Relaxed surfaces of ZnSnAs2 (I-42d)

Miller indices refer to the conventional cell with roughly a = 5.8 Å, c = 11.6 Å. A slab's termination, or an adsorbate's site, needn't be the most stable one. Unless it was free, the lattice is the bulk crystal's, which may come from another functional.

A (110) slab (8 As, 4 Sn and 4 Zn atoms), relaxed in RPBE with the first 8 atoms held:
16
Lattice="7.3698 0 0 -2.4737 6.9422 0 0 0 20.8366" pbc="T T F"
As 2.379 6.052 5.7
As 0.021 2.648 5.782
Sn 7.117 0.092 6.47
Zn 2.224 3.707 6.471
Zn 1.419 6.842 7.915
As 3.689 2.441 8.03
Sn -1.166 3.388 8.065
As -1.02 6.076 8.248
As 2.66 6.072 10.084
As -0.001 2.44 10.309
Sn 2.515 3.386 10.273
Zn -2.274 6.838 10.423
Sn 3.434 0.089 11.872
Zn 5.909 3.712 11.87
As 3.708 2.645 12.555
As -1.312 6.054 12.642

A (001) slab (24 As, 12 Sn and 12 Zn atoms), relaxed in r2SCAN+rVV10:
48
Lattice="5.8363 0 0 0 11.6726 0 0 0 31.8645" pbc="T T F"
As 3.746 1.981 7.082
As 2.02 3.794 7.06
Sn 5.81 2.893 8.528
Sn 0.744 9.532 8.696
Zn 2.594 5.32 8.836
Zn 3.236 0.439 8.862
As 1.521 7.276 9.889
As 4.3 10.191 9.958
As 1.422 1.399 10.15
As 4.357 4.365 10.159
Zn 2.906 8.704 11.399
Zn 2.867 2.908 11.497
Sn 0.002 5.934 11.56
Sn 5.721 11.636 11.644
As 4.271 1.604 13.043
As 1.44 4.267 12.984
As 4.331 7.497 13
As 1.458 10.023 12.969
Zn 5.797 2.928 14.434
Sn 2.901 5.849 14.458
Zn 5.825 8.77 14.472
Sn 2.851 11.647 14.496
As 1.239 1.459 15.932
As 4.494 4.381 15.922
As 1.292 7.295 15.932
As 4.494 10.209 15.943
Sn 2.851 2.943 17.368
Zn 5.825 5.821 17.392
Sn 2.901 8.742 17.407
Zn 5.797 11.663 17.431
As 4.271 1.314 18.822
As 1.458 4.567 18.896
As 4.331 7.094 18.864
As 1.44 10.323 18.88
Sn 5.721 2.955 20.22
Sn 0.002 8.657 20.305
Zn 2.867 0.01 20.367
Zn 2.906 5.887 20.466
As 1.422 1.519 21.714
As 4.357 10.225 21.706
As 4.3 4.4 21.906
As 1.521 7.315 21.975
Zn 3.236 2.479 23.003
Zn 2.594 9.271 23.029
Sn 0.744 5.059 23.168
Sn 5.81 0.025 23.337
As 3.746 0.938 24.783
As 2.02 10.797 24.804
